Relaxed structures: R-3m RbTmO2(10-14) on I-42d CaGeN2(110)

2 cells of RbTmO2(10-14) on 2 of CaGeN2(110), with [1-210] along [001]; the film is strained by +3.8% and +1.7% in the plane and −1.1% along its normal. The learned potential PET-MAD placed the film on the substrate, for up to three pairs of terminations. DFT then relaxed up to 6 Å on each side of the interface, with the rest of the substrate held and the rest of the film rigid, and the same atoms of each slab alone.

The interface (20 Ca, 20 Ge, 40 N, 32 O, 16 Rb and 16 Tm atoms), relaxed in r2SCAN+rVV10:
144
Lattice="4.7829 5.2024 0 -5.6585 5.2024 0 0 0 51.2" pbc="T T F"
N -1.211 5.138 6.602
N 4.01 5.138 6.602
Ca -0.342 2.442 6.728
Ca -0.779 7.644 6.728
Ge -2.823 5.354 7.237
Ge 2.398 5.353 7.237
N -3.797 6.898 7.332
N 1.424 6.898 7.332
N -3.385 4.334 8.633
N 1.835 4.334 8.633
Ca -5.529 5.261 8.828
Ca -0.309 5.261 8.828
Ge 2.38 2.594 8.89
Ge 1.943 7.796 8.89
N -1.043 2.167 9.126
N -1.481 7.369 9.126
N 1.563 2.141 10.49
N 1.125 7.343 10.49
Ge -0.22 2.609 10.761
Ca -2.995 5.225 10.814
Ca 2.226 5.225 10.814
Ge -0.658 7.811 10.761
N -0.801 4.347 11.073
N -1.239 9.55 11.073
N -0.593 1.745 12.383
N -1.031 6.947 12.383
Ge 0 0 12.688
Ca -2.829 2.601 12.688
Ca 2.391 2.601 12.688
Ge -0.438 5.202 12.688
N -3.87 4.758 12.992
N 1.351 4.758 12.992
N -1.26 4.758 14.305
N 3.961 4.758 14.305
Ca -0.219 2.601 14.609
Ge -3.048 5.202 14.609
Ge 2.173 5.202 14.609
Ca -0.657 7.803 14.609
N -3.641 6.947 14.914
N 1.58 6.947 14.914
N -3.422 4.346 16.227
N 1.799 4.346 16.227
Ca 0 0 16.531
Ge -2.829 2.601 16.531
Ge 2.391 2.601 16.531
Ca -0.438 5.202 16.531
N -1.041 2.157 16.835
N -1.479 7.359 16.835
N 1.57 2.157 18.148
N 1.132 7.359 18.148
Ge -0.219 2.601 18.453
Ca -3.048 5.202 18.453
Ca 2.173 5.202 18.453
Ge -0.657 7.803 18.453
N -0.812 4.346 18.757
N -1.249 9.549 18.757
N -0.689 1.716 20.022
N -0.962 6.963 20.093
Ca -2.829 2.711 20.33
Ge -0.013 0.011 20.355
Ge -0.466 5.202 20.394
Ca -3.188 7.74 20.407
N -3.852 4.944 20.645
N 1.261 4.566 20.764
N 3.949 4.649 21.912
N -1.348 4.768 21.999
Ca -0.109 2.746 22.125
Ge 2.21 5.115 22.287
Ge -3.114 5.277 22.332
N 1.655 6.874 22.45
Ca -0.564 7.802 22.395
N -3.825 6.93 22.776
Ge -2.575 2.747 23.776
N -3.666 4.186 23.777
N 2.017 4.455 24.047
Ca -0.103 0.107 24.147
Ca -0.399 5.088 24.331
Ge -3.103 7.833 24.288
N -0.926 2.615 24.36
N -1.444 7.165 24.381
O 1.851 2.58 26.055
Rb -2.945 5.09 26.417
O 4.346 5.354 26.38
Tm -0.369 2.384 26.551
Tm 2.15 5.021 26.558
O -0.106 4.707 26.735
Rb -0.421 7.833 26.671
O 2.2 7.183 26.87
O -0.34 2.468 28.787
O 2.069 4.965 28.754
Tm -0.197 4.725 29.031
Rb -2.987 7.323 28.957
Tm 2.19 7.329 29.064
Rb -0.611 10.007 29.053
O -2.48 4.407 29.289
O -0.07 6.99 29.328
O -0.241 4.716 31.274
O 2.151 7.318 31.274
Rb 0.303 1.895 31.529
Tm -2.527 4.491 31.527
Rb 2.694 4.496 31.529
Tm -0.136 7.092 31.527
O -2.424 6.87 31.782
O -0.032 9.471 31.782
O -2.582 4.47 33.764
O -0.191 7.071 33.764
Rb 0.352 4.249 34.019
Tm -2.478 6.845 34.017
Rb 2.744 6.85 34.019
Tm -0.086 9.446 34.017
O 0.893 1.421 34.272
O 3.284 4.022 34.272
O -2.533 6.824 36.254
O -0.142 9.425 36.254
Tm 0.839 1.396 36.507
Rb -1.99 4.002 36.509
Tm 3.23 3.997 36.507
Rb 0.402 6.603 36.509
O 0.942 3.775 36.762
O 3.334 6.376 36.762
O 0.784 1.375 38.744
O 3.175 3.976 38.744
Tm 0.888 3.75 38.997
Rb -1.94 6.357 38.999
Tm 3.28 6.351 38.997
Rb 0.451 8.958 38.999
O -1.399 3.528 39.252
O 0.992 6.129 39.252
O 0.838 3.832 41.298
O 3.229 6.433 41.298
Tm -1.432 3.517 41.57
Tm 0.959 6.118 41.57
Rb -4.34 6.194 41.571
Rb -1.949 8.795 41.571
O -1.364 5.857 41.775
O 1.027 8.458 41.775
O -1.55 3.627 43.838
O 0.842 6.228 43.838
Tm -1.509 5.99 43.939
Tm 0.882 8.591 43.939
O -3.717 5.619 44.187
O -1.326 8.22 44.187
Rb 1.348 3.373 44.445
Rb 3.739 5.974 44.445

The strained slab of R-3m RbTmO2(10-14) alone (32 O, 16 Rb and 16 Tm atoms), relaxed in r2SCAN+rVV10:
64
Lattice="4.7829 5.2024 0 -5.6585 5.2024 0 0 0 32" pbc="T T F"
Rb -3.031 4.936 6.986
Rb -0.639 7.537 6.99
O 1.959 2.745 7.217
O 4.351 5.346 7.217
Tm -0.214 2.343 7.467
O -0.144 4.677 7.548
Tm 2.178 4.944 7.467
O 2.248 7.278 7.548
O -0.356 2.474 9.566
O 2.035 5.075 9.566
Tm -0.258 4.784 9.774
Rb -3.006 7.32 9.775
Tm 2.134 7.385 9.774
Rb -0.615 9.921 9.775
O -2.506 4.452 10.023
O -0.115 7.054 10.023
O -0.278 4.762 12.016
O 2.114 7.363 12.016
Rb 0.265 1.94 12.271
Tm -2.565 4.536 12.269
Rb 2.657 4.542 12.271
Tm -0.173 7.138 12.269
O -2.461 6.915 12.524
O -0.069 9.517 12.524
O -2.62 4.515 14.506
O -0.228 7.117 14.506
Rb 0.315 4.295 14.761
Tm -2.515 6.891 14.759
Rb 2.706 6.896 14.761
Tm -0.124 9.492 14.759
O 0.856 1.466 15.014
O 3.247 4.067 15.014
O -2.57 6.87 16.996
O -0.179 9.471 16.996
Tm 0.801 1.442 17.249
Tm 3.193 4.043 17.249
Rb -2.027 4.048 17.252
Rb 0.364 6.649 17.252
O 0.905 3.821 17.504
O 3.297 6.422 17.504
O 0.746 1.42 19.486
O 3.138 4.022 19.486
Tm 0.851 3.796 19.739
Rb -1.978 6.402 19.741
Tm 3.242 6.397 19.739
Rb 0.414 9.003 19.741
O -1.437 3.574 19.994
O 0.955 6.175 19.994
O 0.8 3.878 22.041
O 3.192 6.479 22.041
Tm -1.469 3.563 22.312
Rb -4.377 6.24 22.313
Tm 0.922 6.164 22.312
Rb -1.986 8.841 22.313
O -1.402 5.903 22.517
O 0.99 8.504 22.517
O -1.587 3.672 24.58
O 0.804 6.273 24.58
Tm -1.547 6.036 24.681
Tm 0.845 8.637 24.681
O -3.755 5.664 24.929
O -1.363 8.265 24.929
Rb 1.311 3.419 25.187
Rb 3.702 6.02 25.187
